Relaxed structures from a DFT study of SiH3Cl adsorbed on β-Si3N4(0001) with 6.0 NH2 and 6.0 NH per nm²

They can include metastable forms and reference structures, such as a clean host or a free molecule. Learned potentials proposed many of the starting structures, and made any amorphous part.

A slab (ClH48N69Si46), relaxed in r2SCAN+rVV10 with the first 60 atoms held:
164
Lattice="13.1581 0 0 -6.5791 11.3953 0 0 0 26" pbc="T T F"
H 10.907 0.976 5
H 6.859 1.361 5
H 1.971 1.461 5
H 4.328 4.775 5
H 0.28 5.159 5
H 8.55 5.26 5
H -2.251 8.573 5
H 6.859 8.957 5
H 1.971 9.058 5
H 4.546 1.866 5.36
H -0.657 2.727 5.36
H 9.268 3.005 5.359
H -2.033 5.664 5.36
H 5.922 6.525 5.36
H 2.689 6.803 5.359
H 4.546 9.463 5.36
H -0.657 10.323 5.36
H -3.89 10.602 5.359
N 8.772 0 6.197
Si 10.487 0.212 6.197
Si 7.731 1.379 6.197
Si 1.52 2.207 6.197
N -0.203 2.392 6.197
N 4.609 2.426 6.197
N 8.752 2.779 6.197
N 2.193 3.798 6.197
Si 3.908 4.011 6.197
Si 1.152 5.177 6.197
Si 8.099 6.006 6.197
N -1.97 6.225 6.197
N 6.376 6.191 6.197
N 2.173 6.577 6.197
N -4.386 7.597 6.197
Si -2.672 7.809 6.197
Si 7.731 8.975 6.197
Si 1.52 9.804 6.197
N -0.203 9.989 6.197
N 4.609 10.023 6.197
N -4.406 10.375 6.197
N 4.386 0 7.649
N 10.985 1.02 7.649
N 1.97 1.372 7.649
N 6.782 1.406 7.649
Si 5.059 1.591 7.649
Si -1.152 2.42 7.649
Si 9.251 3.586 7.649
N -2.193 3.799 7.649
N 4.406 4.818 7.649
N 0.203 5.205 7.649
N 8.549 5.171 7.649
Si -1.52 5.389 7.649
Si 5.427 6.218 7.649
Si 2.672 7.384 7.649
N 4.386 7.597 7.649
N -2.173 8.617 7.649
N 1.97 8.969 7.649
N 6.782 9.003 7.649
Si 5.059 9.188 7.649
Si -1.152 10.017 7.649
Si -3.908 11.183 7.649
N 8.771 0.001 9.13
Si 10.493 0.201 9.103
Si 7.737 1.39 9.103
Si 1.506 2.207 9.104
N -0.22 2.391 9.097
N 4.617 2.412 9.095
N 8.759 2.793 9.096
N 2.193 3.798 9.13
Si 3.914 3.998 9.102
Si 1.16 5.188 9.102
Si 8.086 6.006 9.102
N -1.962 6.211 9.096
N 6.362 6.187 9.094
N 2.18 6.59 9.091
N -4.386 7.596 9.132
Si -2.665 7.798 9.103
Si 7.739 8.988 9.102
Si 1.505 9.806 9.101
N -0.22 9.989 9.095
N 4.619 10.012 9.093
N -4.399 10.39 9.095
Si 2.67 7.404 10.548
N 4.385 0.001 10.649
N 10.988 1.001 10.561
N 1.95 1.377 10.559
N 6.793 1.42 10.557
Si 5.073 1.588 10.558
Si -1.163 2.406 10.56
Si 9.247 3.599 10.558
N 4.412 4.798 10.556
N 0.219 5.219 10.558
N 8.532 5.174 10.562
Si -1.5 5.385 10.556
Si 5.412 6.206 10.551
N 4.387 7.597 10.635
N -2.173 8.601 10.557
N 1.951 8.973 10.553
N 6.797 9.017 10.556
Si 5.077 9.181 10.55
Si -1.165 10.005 10.557
Si -3.913 11.2 10.558
N -2.193 3.798 10.654
N -0.16 2.418 11.944
N 4.559 2.452 11.94
N 8.748 2.724 11.939
N 6.416 6.232 11.932
N -2.017 6.259 11.93
N 2.187 6.527 11.927
N -0.16 10.013 11.938
N 4.558 10.037 11.931
N -4.404 10.321 11.939
Si 10.476 0.213 12.021
Si 7.72 1.357 12.02
Si 1.536 2.209 12.025
Si 3.894 4.026 12.021
Si 1.154 5.172 12.019
Si 8.108 6.016 12.013
Si -2.683 7.829 12.023
Si 7.721 8.963 12.022
Si 1.535 9.801 12.019
N 2.189 3.8 12.181
N 8.771 7.597 12.189
N 2.191 11.391 12.179
H 4.14 1.821 12.623
H 9.499 2.676 12.626
H -0.51 3.069 12.643
H 2.938 6.488 12.615
H 6.077 6.914 12.61
H 4.145 9.404 12.615
H -3.652 10.285 12.627
H -0.498 10.688 12.623
H -2.339 5.63 12.658
N 10.922 1.075 13.448
N 6.723 1.29 13.428
N 2.095 1.38 13.434
N 4.332 4.931 13.426
N 0.18 5.163 13.441
N -2.242 8.719 13.434
N 6.721 8.893 13.43
N 2.098 8.971 13.426
H 10.944 3.803 13.525
H 8.135 4.23 13.495
N 8.557 5.154 13.472
H 1.775 0.431 13.562
H 11.902 1.27 13.599
H 6.043 2.024 13.562
H 5.309 5.147 13.562
H -0.398 5.973 13.613
H 1.792 8.019 13.566
H -1.264 8.932 13.57
H 6.05 9.637 13.557
H 10.494 0.728 14.296
H 7.213 1.077 14.286
H 1.987 1.913 14.287
H 3.895 4.621 14.282
H 0.646 4.858 14.284
H 8.241 5.681 14.28
H -2.675 8.397 14.289
H 7.223 8.704 14.286
H 2.045 9.507 14.281
Si 10.659 4.042 14.935
H -2.407 5.464 15.335
H 9.421 3.402 15.429
Cl -0.968 3.084 16.008

A slab (ClH48N69Si46), relaxed in r2SCAN+rVV10 with the first 60 atoms held:
164
Lattice="13.1581 0 0 -6.5791 11.3953 0 0 0 26" pbc="T T F"
H 10.907 0.976 5
H 6.859 1.361 5
H 1.971 1.461 5
H 4.328 4.775 5
H 0.28 5.159 5
H 8.55 5.26 5
H -2.251 8.573 5
H 6.859 8.957 5
H 1.971 9.058 5
H 4.546 1.866 5.36
H -0.657 2.727 5.36
H 9.268 3.005 5.359
H -2.033 5.664 5.36
H 5.922 6.525 5.36
H 2.689 6.803 5.359
H 4.546 9.463 5.36
H -0.657 10.323 5.36
H -3.89 10.602 5.359
N 8.772 0 6.197
Si 10.487 0.212 6.197
Si 7.731 1.379 6.197
Si 1.52 2.207 6.197
N -0.203 2.392 6.197
N 4.609 2.426 6.197
N 8.752 2.779 6.197
N 2.193 3.798 6.197
Si 3.908 4.011 6.197
Si 1.152 5.177 6.197
Si 8.099 6.006 6.197
N -1.97 6.225 6.197
N 6.376 6.191 6.197
N 2.173 6.577 6.197
N -4.386 7.597 6.197
Si -2.672 7.809 6.197
Si 7.731 8.975 6.197
Si 1.52 9.804 6.197
N -0.203 9.989 6.197
N 4.609 10.023 6.197
N -4.406 10.375 6.197
N 4.386 0 7.649
N 10.985 1.02 7.649
N 1.97 1.372 7.649
N 6.782 1.406 7.649
Si 5.059 1.591 7.649
Si -1.152 2.42 7.649
Si 9.251 3.586 7.649
N -2.193 3.799 7.649
N 4.406 4.818 7.649
N 0.203 5.205 7.649
N 8.549 5.171 7.649
Si -1.52 5.389 7.649
Si 5.427 6.218 7.649
Si 2.672 7.384 7.649
N 4.386 7.597 7.649
N -2.173 8.617 7.649
N 1.97 8.969 7.649
N 6.782 9.003 7.649
Si 5.059 9.188 7.649
Si -1.152 10.017 7.649
Si -3.908 11.183 7.649
N 8.771 0.001 9.133
Si 10.493 0.199 9.102
Si 7.737 1.39 9.102
Si 1.507 2.208 9.103
N -0.218 2.39 9.093
N 4.618 2.413 9.096
N 8.756 2.792 9.093
N 2.194 3.798 9.13
Si 3.914 4 9.103
Si 1.16 5.189 9.101
Si 8.084 6.007 9.102
N -1.962 6.212 9.092
N 6.36 6.191 9.095
N 2.182 6.591 9.095
N -4.387 7.598 9.13
Si -2.666 7.797 9.102
Si 7.738 8.988 9.104
Si 1.506 9.805 9.103
N -0.219 9.989 9.096
N 4.618 10.01 9.095
N -4.399 10.391 9.097
Si -1.502 5.382 10.548
N 10.99 1.001 10.557
N 1.951 1.379 10.561
N 6.794 1.419 10.561
Si 5.072 1.588 10.557
Si -1.166 2.408 10.551
Si 9.248 3.606 10.551
N -2.194 3.797 10.635
N 4.412 4.802 10.557
N 0.217 5.219 10.554
N 8.529 5.175 10.556
Si 5.417 6.208 10.558
Si 2.668 7.401 10.557
N 4.387 7.598 10.649
N -2.169 8.596 10.558
N 1.956 8.976 10.557
N 6.796 9.018 10.559
Si 5.076 9.184 10.558
Si -1.166 10.002 10.555
Si -3.915 11.2 10.56
N 4.385 0 10.654
N -0.166 2.43 11.932
N 4.563 2.456 11.939
N 8.768 2.723 11.932
N -2.02 6.238 11.927
N 6.423 6.221 11.94
N 2.172 6.527 11.938
N -0.15 10.014 11.93
N 4.561 10.048 11.939
N -4.406 10.325 11.944
Si 10.481 0.227 12.022
Si 7.736 1.365 12.011
Si 1.526 2.216 12.021
Si 3.894 4.03 12.02
Si 1.142 5.165 12.019
Si 8.119 6.01 12.021
Si -2.678 7.81 12.02
Si 7.724 8.961 12.025
Si 1.542 9.805 12.023
N 8.773 0.001 12.19
N 2.191 3.802 12.179
N -4.383 7.6 12.181
H 4.144 1.83 12.625
H 9.529 2.675 12.609
H -0.507 3.105 12.615
H -2.427 5.608 12.616
H 2.926 6.483 12.624
H 6.086 6.899 12.623
H 4.154 9.416 12.627
H -3.667 10.303 12.643
H -0.535 10.606 12.658
N 10.92 1.129 13.43
N 2.051 1.399 13.448
N 4.335 4.927 13.428
N 0.141 5.093 13.426
N 8.684 5.178 13.425
N -2.198 8.659 13.441
N 6.727 8.891 13.435
N 2.092 8.977 13.435
H 4.408 0.015 13.53
N 6.764 1.409 13.471
H 6.175 2.237 13.489
H 1.729 0.454 13.603
H 11.9 1.339 13.557
H 8.382 4.225 13.561
H 5.311 5.149 13.561
H -0.529 5.835 13.566
H 1.788 8.024 13.569
H -1.209 8.761 13.613
H 6.065 9.643 13.563
H 10.506 0.786 14.287
H 7.38 1.427 14.277
H 1.968 1.947 14.294
H 3.906 4.609 14.286
H 0.632 4.871 14.281
H 8.635 5.711 14.282
H -2.697 8.414 14.285
H 7.241 8.715 14.288
H 2.027 9.512 14.289
Si 4.771 0.149 14.936
H -0.625 10.749 15.332
H 4.835 1.54 15.432
Cl -3.4 10.698 16.019

A slab (ClH48N69Si46), relaxed in r2SCAN+rVV10 with the first 60 atoms held:
164
Lattice="13.1581 0 0 -6.5791 11.3953 0 0 0 26" pbc="T T F"
H 10.907 0.976 5
H 6.859 1.361 5
H 1.971 1.461 5
H 4.328 4.775 5
H 0.28 5.159 5
H 8.55 5.26 5
H -2.251 8.573 5
H 6.859 8.957 5
H 1.971 9.058 5
H 4.546 1.866 5.36
H -0.657 2.727 5.36
H 9.268 3.005 5.359
H -2.033 5.664 5.36
H 5.922 6.525 5.36
H 2.689 6.803 5.359
H 4.546 9.463 5.36
H -0.657 10.323 5.36
H -3.89 10.602 5.359
N 8.772 0 6.197
Si 10.487 0.212 6.197
Si 7.731 1.379 6.197
Si 1.52 2.207 6.197
N -0.203 2.392 6.197
N 4.609 2.426 6.197
N 8.752 2.779 6.197
N 2.193 3.798 6.197
Si 3.908 4.011 6.197
Si 1.152 5.177 6.197
Si 8.099 6.006 6.197
N -1.97 6.225 6.197
N 6.376 6.191 6.197
N 2.173 6.577 6.197
N -4.386 7.597 6.197
Si -2.672 7.809 6.197
Si 7.731 8.975 6.197
Si 1.52 9.804 6.197
N -0.203 9.989 6.197
N 4.609 10.023 6.197
N -4.406 10.375 6.197
N 4.386 0 7.649
N 10.985 1.02 7.649
N 1.97 1.372 7.649
N 6.782 1.406 7.649
Si 5.059 1.591 7.649
Si -1.152 2.42 7.649
Si 9.251 3.586 7.649
N -2.193 3.799 7.649
N 4.406 4.818 7.649
N 0.203 5.205 7.649
N 8.549 5.171 7.649
Si -1.52 5.389 7.649
Si 5.427 6.218 7.649
Si 2.672 7.384 7.649
N 4.386 7.597 7.649
N -2.173 8.617 7.649
N 1.97 8.969 7.649
N 6.782 9.003 7.649
Si 5.059 9.188 7.649
Si -1.152 10.017 7.649
Si -3.908 11.183 7.649
Si 10.489 0.199 9.1
Si 7.737 1.389 9.102
Si 1.512 2.209 9.102
N -0.215 2.395 9.097
N 4.616 2.412 9.095
N 8.758 2.792 9.094
N 2.192 3.801 9.129
Si 3.915 3.998 9.103
Si 1.158 5.19 9.101
Si 8.084 6.009 9.101
N -1.962 6.211 9.095
N 6.358 6.19 9.096
N 2.177 6.593 9.098
N -4.385 7.598 9.129
Si -2.665 7.798 9.103
Si 7.738 8.988 9.103
Si 1.505 9.803 9.103
N -0.219 9.987 9.095
N 4.617 10.01 9.095
N -4.399 10.391 9.096
N 2.191 11.394 9.126
Si -1.168 2.405 10.547
N 10.976 1.008 10.552
N 1.97 1.385 10.555
N 6.796 1.422 10.555
Si 5.076 1.584 10.556
Si 9.241 3.603 10.553
N 10.961 3.796 10.648
N 4.408 4.798 10.557
N 0.213 5.216 10.559
N 8.532 5.178 10.554
Si -1.51 5.382 10.554
Si 5.412 6.204 10.558
Si 2.663 7.403 10.56
N -2.162 8.595 10.558
N 1.955 8.977 10.558
N 6.794 9.014 10.556
Si 5.075 9.183 10.557
Si -1.158 10.002 10.561
Si -3.91 11.199 10.558
N 4.382 7.596 10.652
N -2.19 11.391 10.651
N -0.151 2.384 11.919
N 4.569 2.451 11.936
N 8.745 2.733 11.938
N -2.036 6.236 11.947
N 6.418 6.213 11.937
N 2.163 6.526 11.946
N -0.149 10.012 11.941
N 4.572 10.055 11.937
N -4.411 10.327 11.94
Si 10.475 0.224 12.014
Si 7.717 1.368 12.023
Si 1.543 2.198 12.027
Si 3.906 4.022 12.028
Si 1.162 5.15 12.009
Si 8.11 6.011 12.015
Si -2.684 7.829 12.023
Si 7.72 8.961 12.022
Si 1.547 9.812 12.025
N 8.773 0.014 12.174
N 2.195 3.79 12.182
N -4.387 7.598 12.175
H 4.185 1.818 12.635
H 9.479 2.738 12.641
H -2.555 5.612 12.57
H 2.921 6.483 12.629
H 6.075 6.881 12.626
H 4.14 9.428 12.618
H -3.658 10.282 12.625
H -0.502 10.671 12.634
H -0.682 2.576 12.757
H -0.677 5.738 13.258
N 6.728 1.296 13.432
N 2.066 1.387 13.449
N 4.344 4.918 13.424
N 8.685 5.182 13.422
N -2.248 8.734 13.423
N 6.724 8.874 13.427
N 2.156 8.999 13.414
N 10.952 1.087 13.452
N 0.184 5.229 13.48
H 1.797 0.43 13.617
H 6.074 2.044 13.606
H 8.336 4.249 13.585
H 5.314 5.13 13.597
H 1.877 8.041 13.554
H -1.265 8.912 13.574
H 6.029 9.589 13.577
H 11.91 0.946 13.746
H -0.092 4.306 13.794
H 10.343 0.883 14.235
H 7.189 0.998 14.28
H 2.135 1.931 14.295
H 3.832 4.731 14.273
H 8.656 5.733 14.269
H -2.68 8.409 14.278
H 7.196 8.624 14.284
H 2.108 9.509 14.286
H 2.209 6.07 14.84
H 0.011 7.344 14.811
Si 0.85 6.27 15.375
H 0.182 5.121 16.022
Cl 1.441 7.338 17.161

A slab (ClH48N69Si46), relaxed in r2SCAN+rVV10 with the first 60 atoms held:
164
Lattice="13.1581 0 0 -6.5791 11.3953 0 0 0 26" pbc="T T F"
H 10.907 0.976 5
H 6.859 1.361 5
H 1.971 1.461 5
H 4.328 4.775 5
H 0.28 5.159 5
H 8.55 5.26 5
H -2.251 8.573 5
H 6.859 8.957 5
H 1.971 9.058 5
H 4.546 1.866 5.36
H -0.657 2.727 5.36
H 9.268 3.005 5.359
H -2.033 5.664 5.36
H 5.922 6.525 5.36
H 2.689 6.803 5.359
H 4.546 9.463 5.36
H -0.657 10.323 5.36
H -3.89 10.602 5.359
N 8.772 0 6.197
Si 10.487 0.212 6.197
Si 7.731 1.379 6.197
Si 1.52 2.207 6.197
N -0.203 2.392 6.197
N 4.609 2.426 6.197
N 8.752 2.779 6.197
N 2.193 3.798 6.197
Si 3.908 4.011 6.197
Si 1.152 5.177 6.197
Si 8.099 6.006 6.197
N -1.97 6.225 6.197
N 6.376 6.191 6.197
N 2.173 6.577 6.197
N -4.386 7.597 6.197
Si -2.672 7.809 6.197
Si 7.731 8.975 6.197
Si 1.52 9.804 6.197
N -0.203 9.989 6.197
N 4.609 10.023 6.197
N -4.406 10.375 6.197
N 4.386 0 7.649
N 10.985 1.02 7.649
N 1.97 1.372 7.649
N 6.782 1.406 7.649
Si 5.059 1.591 7.649
Si -1.152 2.42 7.649
Si 9.251 3.586 7.649
N -2.193 3.799 7.649
N 4.406 4.818 7.649
N 0.203 5.205 7.649
N 8.549 5.171 7.649
Si -1.52 5.389 7.649
Si 5.427 6.218 7.649
Si 2.672 7.384 7.649
N 4.386 7.597 7.649
N -2.173 8.617 7.649
N 1.97 8.969 7.649
N 6.782 9.003 7.649
Si 5.059 9.188 7.649
Si -1.152 10.017 7.649
Si -3.908 11.183 7.649
N 8.771 0.001 9.132
Si 10.493 0.2 9.102
Si 7.737 1.39 9.102
Si 1.507 2.208 9.103
N -0.218 2.39 9.093
N 4.618 2.413 9.096
N 8.756 2.793 9.094
N 2.194 3.798 9.13
Si 3.914 4 9.103
Si 1.16 5.189 9.101
Si 8.084 6.007 9.102
N -1.962 6.212 9.092
N 6.359 6.191 9.095
N 2.181 6.592 9.095
N -4.387 7.598 9.13
Si -2.666 7.797 9.102
Si 7.738 8.988 9.104
Si 1.506 9.805 9.103
N -0.219 9.989 9.096
N 4.617 10.01 9.095
N -4.399 10.391 9.097
Si -1.502 5.382 10.548
N 10.99 1.001 10.557
N 1.951 1.379 10.561
N 6.794 1.419 10.562
Si 5.072 1.588 10.558
Si -1.166 2.408 10.551
Si 9.248 3.606 10.551
N -2.194 3.797 10.635
N 4.412 4.803 10.557
N 0.217 5.219 10.554
N 8.528 5.175 10.556
Si 5.417 6.208 10.558
Si 2.668 7.402 10.557
N 4.387 7.598 10.649
N -2.169 8.596 10.558
N 1.956 8.976 10.557
N 6.796 9.018 10.559
Si 5.076 9.184 10.558
Si -1.166 10.002 10.556
Si -3.914 11.2 10.56
N 4.385 0 10.654
N -0.166 2.429 11.932
N 4.563 2.457 11.939
N 8.768 2.723 11.932
N -2.02 6.238 11.927
N 6.423 6.221 11.94
N 2.172 6.527 11.939
N -0.15 10.013 11.93
N 4.561 10.048 11.939
N -4.406 10.325 11.943
Si 10.48 0.227 12.022
Si 7.735 1.365 12.012
Si 1.526 2.216 12.021
Si 3.894 4.03 12.02
Si 1.141 5.165 12.019
Si 8.118 6.01 12.021
Si -2.678 7.81 12.02
Si 7.723 8.961 12.025
Si 1.542 9.805 12.024
N 8.773 0.002 12.19
N 2.191 3.802 12.179
N -4.384 7.6 12.181
H 4.146 1.83 12.626
H 9.528 2.676 12.61
H -0.508 3.104 12.615
H -2.428 5.607 12.616
H 2.926 6.483 12.624
H 6.086 6.899 12.623
H 4.154 9.416 12.627
H -3.668 10.304 12.644
H -0.536 10.604 12.659
N 10.92 1.128 13.43
N 2.049 1.399 13.448
N 4.335 4.927 13.428
N 0.141 5.092 13.426
N 8.683 5.178 13.426
N -2.2 8.659 13.442
N 6.727 8.892 13.434
N 2.092 8.978 13.435
H 4.402 0.016 13.536
N 6.764 1.409 13.471
H 6.175 2.236 13.493
H 1.726 0.454 13.601
H 11.9 1.337 13.557
H 8.381 4.225 13.562
H 5.311 5.149 13.562
H -0.529 5.834 13.567
H 1.788 8.024 13.57
H -1.21 8.757 13.616
H 6.065 9.644 13.562
H 10.506 0.787 14.286
H 7.38 1.423 14.278
H 1.967 1.945 14.295
H 3.905 4.609 14.285
H 0.631 4.869 14.281
H 8.633 5.712 14.282
H -2.701 8.414 14.285
H 7.241 8.717 14.288
H 2.028 9.513 14.289
Si 4.761 0.146 14.943
H -0.633 10.748 15.338
H 4.827 1.538 15.436
Cl -3.409 10.696 16.024

A slab (ClH48N69Si46), relaxed in r2SCAN+rVV10 with the first 60 atoms held:
164
Lattice="13.1581 0 0 -6.5791 11.3953 0 0 0 26" pbc="T T F"
H 10.907 0.976 5
H 6.859 1.361 5
H 1.971 1.461 5
H 4.328 4.775 5
H 0.28 5.159 5
H 8.55 5.26 5
H -2.251 8.573 5
H 6.859 8.957 5
H 1.971 9.058 5
H 4.546 1.866 5.36
H -0.657 2.727 5.36
H 9.268 3.005 5.359
H -2.033 5.664 5.36
H 5.922 6.525 5.36
H 2.689 6.803 5.359
H 4.546 9.463 5.36
H -0.657 10.323 5.36
H -3.89 10.602 5.359
N 8.772 0 6.197
Si 10.487 0.212 6.197
Si 7.731 1.379 6.197
Si 1.52 2.207 6.197
N -0.203 2.392 6.197
N 4.609 2.426 6.197
N 8.752 2.779 6.197
N 2.193 3.798 6.197
Si 3.908 4.011 6.197
Si 1.152 5.177 6.197
Si 8.099 6.006 6.197
N -1.97 6.225 6.197
N 6.376 6.191 6.197
N 2.173 6.577 6.197
N -4.386 7.597 6.197
Si -2.672 7.809 6.197
Si 7.731 8.975 6.197
Si 1.52 9.804 6.197
N -0.203 9.989 6.197
N 4.609 10.023 6.197
N -4.406 10.375 6.197
N 4.386 0 7.649
N 10.985 1.02 7.649
N 1.97 1.372 7.649
N 6.782 1.406 7.649
Si 5.059 1.591 7.649
Si -1.152 2.42 7.649
Si 9.251 3.586 7.649
N -2.193 3.799 7.649
N 4.406 4.818 7.649
N 0.203 5.205 7.649
N 8.549 5.171 7.649
Si -1.52 5.389 7.649
Si 5.427 6.218 7.649
Si 2.672 7.384 7.649
N 4.386 7.597 7.649
N -2.173 8.617 7.649
N 1.97 8.969 7.649
N 6.782 9.003 7.649
Si 5.059 9.188 7.649
Si -1.152 10.017 7.649
Si -3.908 11.183 7.649
N 8.771 0.002 9.128
Si 10.492 0.199 9.101
Si 7.735 1.389 9.103
Si 1.508 2.208 9.101
N -0.217 2.389 9.092
N 4.62 2.416 9.095
N 8.761 2.791 9.095
N 2.194 3.798 9.122
Si 3.913 3.999 9.1
Si 1.159 5.187 9.105
Si 8.084 6.008 9.094
N -1.969 6.21 9.1
N 6.36 6.188 9.1
N 2.18 6.592 9.095
N 8.769 7.595 9.132
Si -2.666 7.802 9.104
Si 7.738 8.989 9.104
Si 1.506 9.806 9.101
N -0.219 9.993 9.093
N 4.619 10.009 9.097
N -4.397 10.388 9.095
Si 9.264 3.595 10.546
N -2.185 8.618 10.55
N 4.389 0.011 10.648
N 10.985 1.004 10.555
N 1.95 1.372 10.551
N 6.799 1.441 10.563
Si 5.075 1.599 10.563
Si -1.156 2.402 10.553
N -2.185 3.795 10.644
N 4.409 4.802 10.551
N 0.217 5.207 10.556
N 8.531 5.167 10.557
Si -1.497 5.388 10.56
Si 5.408 6.203 10.56
Si 2.661 7.403 10.559
N 1.958 8.982 10.554
N 6.797 9.014 10.561
Si 5.076 9.182 10.56
Si -1.166 10.013 10.553
Si -3.908 11.199 10.558
N 4.386 7.596 10.656
N -0.162 2.402 11.939
N 4.57 2.47 11.945
N -2.009 6.271 11.924
N 2.149 6.537 11.935
N -0.152 10.035 11.925
N 4.569 10.048 11.944
N -4.401 10.328 11.943
Si 10.485 0.222 12.02
Si 7.723 1.365 12.027
Si 1.535 2.203 12.015
N 8.78 2.739 11.965
Si 3.876 4.034 12.013
Si 1.139 5.165 12.031
Si 8.11 6.059 11.965
N 6.419 6.208 11.957
Si -2.662 7.845 12.033
Si 7.723 8.976 12.028
Si 1.539 9.812 12.019
N 2.18 3.791 12.144
N 8.778 0.01 12.175
N -4.38 7.604 12.177
H 4.148 1.837 12.625
H 9.602 2.554 12.553
H -0.501 3.087 12.615
H 2.891 6.505 12.634
H 6.087 6.91 12.621
H 4.152 9.417 12.629
H -3.651 10.275 12.634
H -0.504 10.689 12.622
H -1.919 5.784 12.81
H 8.472 4.069 13.084
N 10.9 1.149 13.415
N 6.734 1.318 13.433
N 2.111 1.39 13.423
N 4.247 4.974 13.405
N 8.555 5.064 13.429
N -2.24 8.747 13.431
N 6.731 8.873 13.434
N 2.098 8.989 13.428
N 0.205 5.052 13.46
H -1.255 8.965 13.505
H 1.816 0.44 13.591
H 11.871 1.373 13.572
H 6.046 2.044 13.57
H 5.208 5.186 13.614
H 1.761 8.05 13.585
H 6.062 9.611 13.595
H 9.559 5.223 13.682
H -0.4 5.752 13.87
H 0.605 4.496 14.201
H 3.746 4.714 14.243
H 10.438 0.878 14.271
H 7.199 1.071 14.294
H 2.109 1.936 14.273
H -2.517 8.235 14.267
H 7.236 8.64 14.279
H 2.05 9.534 14.278
H 6.425 4.808 14.901
Si 7.826 5.259 15.075
Cl -2.387 5.94 15.242
H 7.811 6.674 15.475
H 8.462 4.321 16.01
